Relaxed structures: Fm-3m TaC(100) on P41212 Ti5Si4(001)

9 cells of TaC(100) on 2 of Ti5Si4(001), with [01-1] along [110]; the film is strained by −0.1% and −0.1% in the plane and +0.2% along its normal. The learned potential PET-MAD placed the film on the substrate, for up to three pairs of terminations. DFT then relaxed up to 6 Å on each side of the interface, with the rest of the substrate held and the rest of the film rigid, and the same atoms of each slab alone.

The interface (54 C, 32 Si, 54 Ta and 40 Ti atoms), relaxed in r2SCAN+rVV10:
180
Lattice="6.6787 6.6787 0 -6.6787 6.6787 0 0 0 38.4" pbc="T T F"
Si -5.188 5.889 7.02
Si 1.491 5.889 7.02
Ti -0.103 0.994 7.329
Ti -0.103 7.673 7.329
Ti -3.391 4.314 7.403
Ti 3.288 4.314 7.403
Si 1.992 2.284 7.913
Si 1.992 8.963 7.913
Si -2.076 6.37 8
Si 4.603 6.37 8
Ti -0.01 4.422 8.536
Ti -0.01 11.101 8.536
Ti -2.178 2.222 8.808
Ti -2.178 8.901 8.808
Ti -4.351 6.715 9.364
Ti 2.328 6.715 9.364
Si 0.287 2.022 9.6
Si 0.287 8.701 9.6
Si -2.38 4.702 9.743
Si 4.299 4.702 9.743
Ti 2.348 3.311 10.323
Ti 2.348 9.99 10.323
Ti -1.004 6.71 10.383
Ti 5.675 6.71 10.383
Si 0.927 5.298 10.958
Si 0.927 11.976 10.958
Si -3.023 8.033 11.117
Si 3.656 8.033 11.117
Ti -1.04 3.318 11.484
Ti -1.04 9.996 11.484
Ti 1.143 1.149 11.884
Ti 1.143 7.827 11.884
Ti -3.357 5.646 12.267
Ti 3.322 5.646 12.267
Si 1.33 3.642 12.645
Si 1.33 10.321 12.645
Si -1.374 7.63 12.816
Si 5.304 7.63 12.816
Ti -0.001 5.66 13.408
Ti 3.312 9.028 13.403
Ti 0.014 12.364 13.38
Ti -3.365 9.026 13.46
Si -1.986 4.289 14.006
Si -2.01 11.005 14.039
Si 2.024 6.94 14.057
Si -4.647 6.966 14.185
Ti 0.077 2.283 14.488
Ti -0.05 9.091 14.486
Ti 2.15 4.448 14.933
Ti 2.186 11.162 14.95
Ti -2.249 6.68 15.383
Ti 4.292 6.693 15.392
Si 2.319 8.602 15.707
Si -0.326 4.53 15.781
Si -0.438 11.511 15.75
Si -4.266 8.631 15.876
Ti 0.822 6.608 16.198
Ti -2.337 3.202 16.344
Ti -2.392 10.099 16.544
Ti -5.586 6.602 16.575
Si -0.718 1.494 16.901
Ti 1.102 10.184 17.241
Si -3.542 5.316 17.348
Si 2.722 5.339 17.28
Si -0.852 8.074 17.255
Ti 1.142 3.223 17.805
Ti 5.05 5.993 18.006
Ti -1.061 5.573 18.125
Ti -3.212 7.699 18.177
Ti 1.981 7.668 18.201
Si 3.356 9.81 18.569
Si -0.966 10.18 18.591
C 1.336 3.216 20.021
C -0.892 0.954 20.146
C -0.9 5.42 20.182
C 3.632 5.46 20.217
C -3.116 7.693 20.233
C 1.373 7.657 20.234
C -5.34 5.431 20.307
Ta 1.405 5.439 20.329
Ta -0.859 7.627 20.346
Ta -3.142 9.977 20.33
Ta -0.842 3.149 20.364
C -3.071 3.238 20.386
Ta -3.206 5.468 20.358
Ta -5.396 7.607 20.35
C -0.893 9.859 20.411
Ta 1.315 9.924 20.377
Ta 3.655 7.635 20.461
Ta -0.81 12.13 20.517
Ta 1.345 3.218 22.447
Ta -3.143 3.229 22.542
C -0.885 3.207 22.477
C -3.08 5.437 22.502
C 1.356 5.419 22.471
Ta -0.833 5.461 22.459
Ta 3.539 5.452 22.539
Ta 1.337 7.624 22.498
C -5.313 7.687 22.481
Ta -3.126 7.652 22.473
C -0.898 7.67 22.49
C -3.097 9.886 22.486
C 1.355 9.878 22.527
Ta -0.828 0.951 22.569
Ta -5.318 5.458 22.595
C 3.592 7.674 22.552
Ta -0.84 9.874 22.572
C -0.9 12.092 22.595
Ta -0.867 3.215 24.696
C 1.358 3.211 24.714
C -0.883 5.428 24.729
Ta 1.341 5.438 24.693
Ta -3.105 5.456 24.718
Ta -0.868 7.642 24.716
Ta -5.338 7.666 24.705
C -3.103 7.668 24.737
C 1.357 7.661 24.745
Ta 3.576 7.657 24.723
Ta -3.1 9.88 24.713
Ta 1.342 9.881 24.738
Ta -0.862 12.126 24.738
C -0.883 0.995 24.761
C -3.095 3.214 24.756
C -5.32 5.429 24.781
C 3.577 5.428 24.752
C -0.886 9.885 24.77
Ta -0.875 0.983 26.955
Ta -3.101 3.21 26.955
C -0.875 3.21 26.955
Ta 1.351 3.21 26.955
Ta -5.327 5.436 26.955
C -3.101 5.436 26.955
Ta -0.875 5.436 26.955
C 1.351 5.436 26.955
Ta 3.578 5.436 26.955
C -5.327 7.662 26.955
Ta -3.101 7.662 26.955
C -0.875 7.662 26.955
Ta 1.351 7.662 26.955
C 3.577 7.662 26.955
C -3.101 9.888 26.955
Ta -0.875 9.888 26.955
C 1.351 9.888 26.955
C -0.875 12.115 26.955
Ta -0.876 3.209 29.128
Ta -3.102 5.436 29.128
Ta 1.35 5.436 29.128
Ta -5.329 7.662 29.128
Ta -0.876 7.662 29.128
Ta 3.576 7.662 29.128
Ta -3.102 9.888 29.128
Ta 1.35 9.888 29.128
Ta -0.876 12.114 29.128
C -0.878 0.983 29.205
C -3.104 3.209 29.205
C 1.349 3.209 29.205
C -5.33 5.435 29.205
C -0.878 5.435 29.205
C 3.575 5.435 29.205
C -3.104 7.661 29.205
C 1.349 7.661 29.205
C -0.878 9.888 29.205
Ta -0.873 0.986 31.264
Ta -3.099 3.212 31.264
Ta 1.353 3.212 31.264
Ta -5.326 5.438 31.264
Ta -0.873 5.439 31.264
Ta 3.579 5.439 31.264
Ta -3.099 7.665 31.264
Ta 1.353 7.665 31.264
Ta -0.873 9.891 31.264
C -0.873 3.21 31.486
C -3.099 5.437 31.486
C 1.353 5.437 31.486
C -5.326 7.663 31.486
C -0.873 7.663 31.486
C 3.579 7.663 31.486
C -3.099 9.889 31.486
C 1.353 9.889 31.486
C -0.873 12.116 31.486

The strained slab of Fm-3m TaC(100) alone (54 C and 54 Ta atoms), relaxed in r2SCAN+rVV10:
108
Lattice="6.6787 6.6787 0 -6.6787 6.6787 0 0 0 25.6" pbc="T T F"
C -0.817 0.926 7.174
C -3.044 3.152 7.174
C 1.409 3.152 7.174
C -5.27 5.379 7.174
C -0.818 5.379 7.174
C 3.635 5.379 7.174
C -3.044 7.605 7.174
C 1.409 7.605 7.174
C -0.817 9.831 7.174
Ta -0.817 3.152 7.383
Ta -3.044 5.379 7.383
Ta 1.409 5.379 7.383
Ta -5.27 7.605 7.383
Ta -0.817 7.605 7.383
Ta 3.635 7.605 7.383
Ta -3.043 9.831 7.383
Ta 1.409 9.831 7.383
Ta -0.817 12.057 7.383
C -0.816 3.152 9.443
C -3.043 5.38 9.444
C 1.409 5.379 9.444
C -5.268 7.606 9.444
C -0.816 7.605 9.443
C 3.637 7.606 9.444
C -3.042 9.832 9.443
C 1.41 9.831 9.443
C -0.817 12.057 9.443
Ta -0.816 0.925 9.529
Ta -3.043 3.153 9.528
Ta 1.41 3.154 9.529
Ta -5.27 5.378 9.529
Ta -0.817 5.378 9.528
Ta 3.635 5.379 9.528
Ta -3.042 7.605 9.529
Ta 1.41 7.605 9.529
Ta -0.816 9.831 9.528
C -0.817 0.924 11.718
C -3.042 3.149 11.718
Ta -0.816 3.151 11.651
C 1.41 3.151 11.718
C -5.272 5.377 11.718
Ta -3.047 5.375 11.652
C -0.82 5.377 11.718
Ta 1.406 5.377 11.652
C 3.633 5.376 11.718
Ta -5.269 7.604 11.652
C -3.042 7.602 11.718
Ta -0.816 7.604 11.651
C 1.41 7.603 11.718
Ta 3.636 7.601 11.651
Ta -3.043 9.829 11.65
C -0.817 9.829 11.718
Ta 1.409 9.829 11.65
Ta -0.82 12.055 11.651
Ta -0.818 0.926 13.911
Ta -3.044 3.152 13.911
C -0.818 3.152 13.911
Ta 1.409 3.152 13.911
Ta -5.27 5.378 13.911
C -3.044 5.378 13.911
Ta -0.818 5.378 13.911
C 1.409 5.378 13.911
Ta 3.635 5.378 13.911
C -5.27 7.604 13.911
Ta -3.044 7.604 13.911
C -0.818 7.604 13.911
Ta 1.409 7.604 13.911
C 3.635 7.604 13.911
C -3.044 9.831 13.911
Ta -0.818 9.831 13.911
C 1.409 9.831 13.911
C -0.818 12.057 13.911
Ta -0.819 3.152 16.083
Ta -3.045 5.378 16.083
Ta 1.408 5.378 16.083
Ta -5.271 7.604 16.083
Ta -0.819 7.604 16.083
Ta 3.634 7.604 16.083
Ta -3.045 9.83 16.083
Ta 1.408 9.831 16.083
Ta -0.819 12.057 16.083
C -0.82 0.925 16.16
C -3.047 3.151 16.16
C 1.406 3.151 16.16
C -5.273 5.378 16.16
C -0.82 5.378 16.16
C 3.632 5.378 16.16
C -3.047 7.604 16.16
C 1.406 7.604 16.16
C -0.82 9.83 16.16
Ta -0.816 0.928 18.219
Ta -3.042 3.155 18.219
Ta 1.411 3.155 18.219
Ta -5.268 5.381 18.219
Ta -0.816 5.381 18.219
Ta 3.637 5.381 18.219
Ta -3.042 7.607 18.219
Ta 1.411 7.607 18.219
Ta -0.816 9.833 18.219
C -0.816 3.153 18.442
C -3.042 5.379 18.442
C 1.41 5.379 18.442
C -5.268 7.605 18.442
C -0.816 7.605 18.442
C 3.637 7.605 18.442
C -3.042 9.832 18.442
C 1.41 9.832 18.442
C -0.816 12.058 18.442

The interface (54 C, 32 Si, 54 Ta and 40 Ti atoms), relaxed in r2SCAN+rVV10:
180
Lattice="6.6787 6.6787 0 -6.6787 6.6787 0 0 0 38.4" pbc="T T F"
Si -1.523 2.876 7.042
Si -1.523 9.555 7.042
Ti -3.345 7.693 7.13
Ti 3.333 7.693 7.13
Si -5.164 5.889 7.422
Si 1.514 5.889 7.422
Ti -0.052 1.047 7.884
Ti -3.32 4.354 7.949
Ti 3.359 4.354 7.949
Ti -0.052 7.725 7.884
Si 1.943 2.44 8.598
Si 1.943 9.119 8.598
Si -1.94 6.331 8.668
Si 4.739 6.331 8.668
Ti -0.025 4.37 8.941
Ti -0.026 11.049 8.941
Ti -2.202 8.864 9.458
Ti 4.477 8.864 9.458
Ti -4.337 6.73 9.898
Ti 2.342 6.73 9.898
Si 0.281 2.024 10.222
Si 0.281 8.703 10.222
Si -2.374 4.701 10.359
Si 4.305 4.701 10.359
Ti 2.358 3.323 10.956
Ti -0.988 6.707 11.007
Ti 5.69 6.707 11.007
Ti 2.358 10.002 10.956
Si 0.943 5.302 11.533
Si 0.943 11.981 11.533
Si -3.032 8.018 11.726
Si 3.647 8.018 11.726
Ti -1.033 3.322 12.091
Ti -1.033 10.001 12.091
Ti 1.143 1.143 12.48
Ti 1.143 7.822 12.48
Ti -3.357 5.646 12.87
Ti 3.322 5.646 12.87
Si 1.373 3.671 13.242
Si 1.324 10.324 13.262
Si -1.362 7.624 13.435
Si 5.291 7.648 13.43
Ti -0.008 5.646 13.934
Ti 0.009 12.373 13.935
Ti -3.338 9.04 13.998
Ti 3.252 8.985 14.083
Si -1.991 4.251 14.614
Si -1.983 10.976 14.601
Si -4.637 6.981 14.667
Si 1.905 6.97 14.876
Ti 0.103 2.353 15.032
Ti -0.013 9.058 15.13
Ti -4.495 4.527 15.52
Ti 2.229 4.469 15.552
Ti -2.274 6.61 15.862
Ti 4.329 6.697 15.885
Si -0.379 11.436 16.245
Si -0.24 4.657 16.257
Si -4.066 8.571 16.375
Si 2.193 8.722 16.502
Ti -5.681 6.687 16.902
Ti -2.478 3.398 17.118
Ti -2.276 10.089 17.221
Si -0.86 1.581 17.345
Ti 0.981 6.703 17.588
Si 2.966 5.307 17.882
Si -3.62 5.669 17.879
Si -1.166 7.98 17.86
Ti 1.162 3.073 17.966
Ti 1.093 10.662 18.123
Ti 5.416 5.986 18.347
Ti -1.193 5.285 18.414
C 3.876 4.391 19.281
C 1.381 2.274 20.007
C -3.031 6.654 20.04
Ta -5.275 6.657 20.145
C 1.365 6.702 20.112
Ta -0.893 2.176 20.171
C 5.815 6.637 20.237
C 3.595 8.85 20.151
Ta -3.042 8.881 20.205
C -0.826 8.895 20.164
C 1.34 11.06 20.205
Ta -3.12 4.366 20.302
C -0.858 4.479 20.268
Ta 1.314 4.535 20.315
Ta 3.532 6.691 20.334
Ta -0.792 6.821 20.437
Ta 1.413 8.833 20.384
Ta -0.834 10.998 20.383
Ta 1.405 2.243 22.348
C -0.823 2.187 22.379
Ta -0.869 4.405 22.445
C 1.356 4.428 22.441
C -5.315 6.678 22.351
Ta -3.079 6.659 22.428
Ta 5.805 6.651 22.407
C -3.095 8.877 22.375
Ta 1.396 11.115 22.442
C -3.079 4.434 22.456
Ta 3.599 4.422 22.526
Ta 1.407 6.624 22.484
C -0.833 6.668 22.526
C 3.61 6.67 22.452
Ta -0.901 8.921 22.501
C 1.368 8.874 22.469
Ta 3.635 8.898 22.493
C -0.823 11.126 22.49
Ta -0.863 2.208 24.641
C 1.367 2.197 24.639
Ta 1.383 4.428 24.632
Ta -5.289 6.643 24.627
Ta 3.619 6.643 24.632
Ta -3.078 8.88 24.615
Ta 1.387 8.902 24.649
Ta -0.873 11.13 24.647
C -0.842 4.429 24.683
C 3.591 4.426 24.664
Ta -3.066 4.452 24.653
Ta -0.883 6.64 24.652
C -3.089 6.672 24.658
C 1.366 6.669 24.68
C 5.848 6.671 24.673
C -0.838 8.882 24.691
C 3.599 8.88 24.686
C 1.37 11.113 24.674
C -0.852 2.207 26.883
Ta 1.375 2.207 26.883
C -3.078 4.433 26.883
Ta -0.852 4.433 26.883
C 1.374 4.433 26.883
Ta 3.601 4.433 26.883
C -5.304 6.66 26.883
Ta -3.078 6.66 26.883
C -0.852 6.66 26.883
Ta 1.375 6.66 26.883
C 3.601 6.66 26.883
Ta 5.827 6.66 26.883
C -3.078 8.886 26.883
Ta -0.852 8.886 26.883
C 1.375 8.886 26.883
Ta 3.601 8.886 26.883
C -0.852 11.112 26.883
Ta 1.374 11.112 26.883
Ta -0.853 2.207 29.055
C 1.372 2.207 29.132
Ta -3.079 4.433 29.055
C -0.855 4.433 29.132
Ta 1.373 4.433 29.055
C 3.598 4.433 29.132
Ta -5.305 6.66 29.055
C -3.081 6.659 29.132
Ta -0.853 6.659 29.055
C 1.372 6.659 29.132
Ta 3.6 6.66 29.055
C 5.824 6.659 29.132
Ta -3.079 8.886 29.055
C -0.854 8.885 29.132
Ta 1.374 8.886 29.055
C 3.598 8.885 29.132
Ta -0.853 11.112 29.055
C 1.372 11.111 29.132
Ta 1.376 2.21 31.191
Ta -0.85 4.436 31.191
Ta 3.603 4.436 31.191
Ta -3.076 6.662 31.191
Ta 1.376 6.662 31.191
Ta 5.829 6.662 31.191
Ta -0.85 8.889 31.191
Ta 3.603 8.889 31.191
Ta 1.376 11.115 31.191
C -0.85 2.208 31.414
C -3.076 4.434 31.414
C 1.376 4.434 31.414
C -5.302 6.66 31.414
C -0.85 6.66 31.414
C 3.603 6.66 31.414
C -3.076 8.887 31.414
C 1.376 8.887 31.414
C -0.85 11.113 31.414

The interface (54 C, 32 Si, 54 Ta and 40 Ti atoms), relaxed in r2SCAN+rVV10:
180
Lattice="6.6787 6.6787 0 -6.6787 6.6787 0 0 0 38.4" pbc="T T F"
Ti 2.132 4.404 6.998
Ti 2.132 11.082 6.998
Si -0.348 4.856 7.456
Si -0.348 11.535 7.456
Ti -2.399 6.627 7.573
Ti 4.28 6.627 7.573
Si -4.144 8.606 7.774
Si 2.535 8.606 7.774
Ti -2.258 3.427 8.327
Ti -2.258 10.106 8.327
Ti -5.616 6.709 8.429
Ti 1.062 6.709 8.429
Si -0.939 1.372 9.045
Si -0.939 8.051 9.045
Si -3.679 5.273 9.18
Si 3 5.273 9.18
Ti 1.043 3.377 9.44
Ti 1.043 10.056 9.44
Ti -1.138 5.537 9.9
Ti -1.138 12.216 9.9
Ti -3.3 7.701 10.327
Ti 3.379 7.701 10.327
Si -1.327 3.057 10.678
Si -1.327 9.735 10.678
Si -5.309 5.729 10.854
Si 1.37 5.729 10.854
Ti -0.024 0.992 11.405
Ti -0.024 7.671 11.405
Ti -3.312 4.324 11.497
Ti 3.367 4.324 11.497
Si 1.964 2.391 12
Si 1.964 9.07 12
Si -2 6.374 12.177
Si 4.679 6.374 12.177
Ti -0.017 4.372 12.555
Ti -0.017 11.051 12.555
Ti -2.196 2.196 12.945
Ti -2.196 8.875 12.945
Ti -4.34 6.712 13.382
Ti 2.315 6.697 13.368
Si 0.342 1.966 13.704
Si 0.32 8.671 13.72
Si -2.391 4.741 13.886
Si 4.294 4.713 13.905
Ti 2.329 3.331 14.432
Ti 2.312 10.071 14.364
Ti -0.978 6.705 14.49
Ti 5.614 6.746 14.522
Si 0.852 12.037 14.998
Si 1.001 5.357 15.165
Si 3.602 8.087 15.181
Si -3.013 8.054 15.322
Ti -0.933 3.291 15.45
Ti -1.007 9.935 15.572
Ti 1.11 1.165 16.049
Ti 1.202 7.848 16.033
Ti -3.549 5.73 16.252
Ti 3.384 5.571 16.381
Si 1.312 10.475 16.653
Si 1.445 3.642 16.782
Si 5.104 7.615 16.936
Si -1.323 7.362 16.982
Ti 3.49 9.621 17.284
Ti -0.086 12.417 17.471
Si -1.62 4.9 17.604
Ti -3.334 8.959 17.898
Ti 0.75 5.705 18.054
Si -1.71 10.759 18.074
Ti -0.48 2.699 18.28
Si 2.758 7.353 18.326
Ti 0.424 8.836 18.327
Si -5.059 7.22 18.502
C -1.008 11.655 19.677
C -3.272 4.901 20.223
C 1.191 4.96 20.189
C 3.421 7.145 20.198
C -1.015 7.174 20.193
C -3.284 9.352 20.194
C -1.002 2.664 20.276
Ta 3.398 4.931 20.34
C 1.144 9.358 20.294
Ta 3.411 9.353 20.343
Ta -1.103 4.937 20.397
Ta 5.663 7.101 20.402
C -5.464 7.155 20.374
Ta 1.257 11.581 20.351
Ta 1.266 2.727 20.466
Ta -3.204 7.11 20.455
Ta 1.157 7.13 20.527
Ta -1.128 9.384 20.463
Ta -1.047 2.703 22.53
C -1.037 4.915 22.55
Ta 1.155 4.919 22.54
C 3.387 4.926 22.492
Ta -5.529 7.098 22.545
Ta 3.455 7.116 22.542
C 5.649 7.152 22.501
Ta -3.222 9.421 22.543
Ta 1.141 9.41 22.53
C 3.395 9.35 22.502
C 1.198 11.593 22.489
C 1.2 2.676 22.554
Ta -3.238 4.884 22.575
Ta -1.032 7.123 22.583
C -3.281 7.158 22.554
C 1.205 7.158 22.609
C -1.038 9.35 22.581
Ta -1.052 11.592 22.593
Ta 1.176 2.694 24.739
Ta -1.052 4.904 24.743
Ta 3.421 4.911 24.718
Ta -3.259 7.137 24.741
Ta 5.634 7.143 24.715
Ta -1.05 9.377 24.746
Ta 3.43 9.374 24.738
Ta 1.186 11.583 24.738
C -1.038 2.683 24.773
C -3.276 4.915 24.778
C 1.188 4.916 24.77
C -5.486 7.142 24.767
C -1.045 7.141 24.784
Ta 1.183 7.144 24.75
C 3.404 7.145 24.76
C -3.275 9.361 24.765
C 1.195 9.361 24.777
C -1.038 11.601 24.752
Ta -1.041 2.688 26.979
C 1.185 2.688 26.979
Ta -3.267 4.915 26.979
C -1.041 4.915 26.979
Ta 1.186 4.915 26.979
C 3.412 4.915 26.979
Ta -5.493 7.141 26.979
C -3.267 7.141 26.979
Ta -1.041 7.141 26.979
C 1.185 7.141 26.979
Ta 3.412 7.141 26.979
C 5.638 7.141 26.979
Ta -3.267 9.367 26.979
C -1.041 9.367 26.979
Ta 1.185 9.367 26.979
C 3.412 9.367 26.979
Ta -1.041 11.593 26.979
C 1.185 11.593 26.979
C -1.044 2.688 29.229
Ta 1.185 2.688 29.151
C -3.27 4.914 29.229
Ta -1.042 4.915 29.151
C 1.183 4.914 29.229
Ta 3.411 4.915 29.151
C -5.496 7.14 29.229
Ta -3.268 7.141 29.151
C -1.043 7.14 29.229
Ta 1.184 7.141 29.151
C 3.409 7.14 29.229
Ta 5.637 7.141 29.151
C -3.27 9.366 29.229
Ta -1.042 9.367 29.151
C 1.183 9.366 29.229
Ta 3.411 9.367 29.151
C -1.044 11.593 29.229
Ta 1.185 11.593 29.151
Ta -1.039 2.691 31.288
Ta -3.265 4.917 31.288
Ta 1.188 4.917 31.288
Ta -5.491 7.144 31.288
Ta -1.039 7.144 31.288
Ta 3.414 7.144 31.288
Ta -3.265 9.37 31.288
Ta 1.188 9.37 31.288
Ta -1.039 11.596 31.288
C 1.187 2.689 31.51
C -1.039 4.915 31.51
C 3.414 4.915 31.51
C -3.265 7.142 31.51
C 1.187 7.142 31.51
C 5.64 7.142 31.51
C -1.039 9.368 31.51
C 3.414 9.368 31.51
C 1.187 11.594 31.51
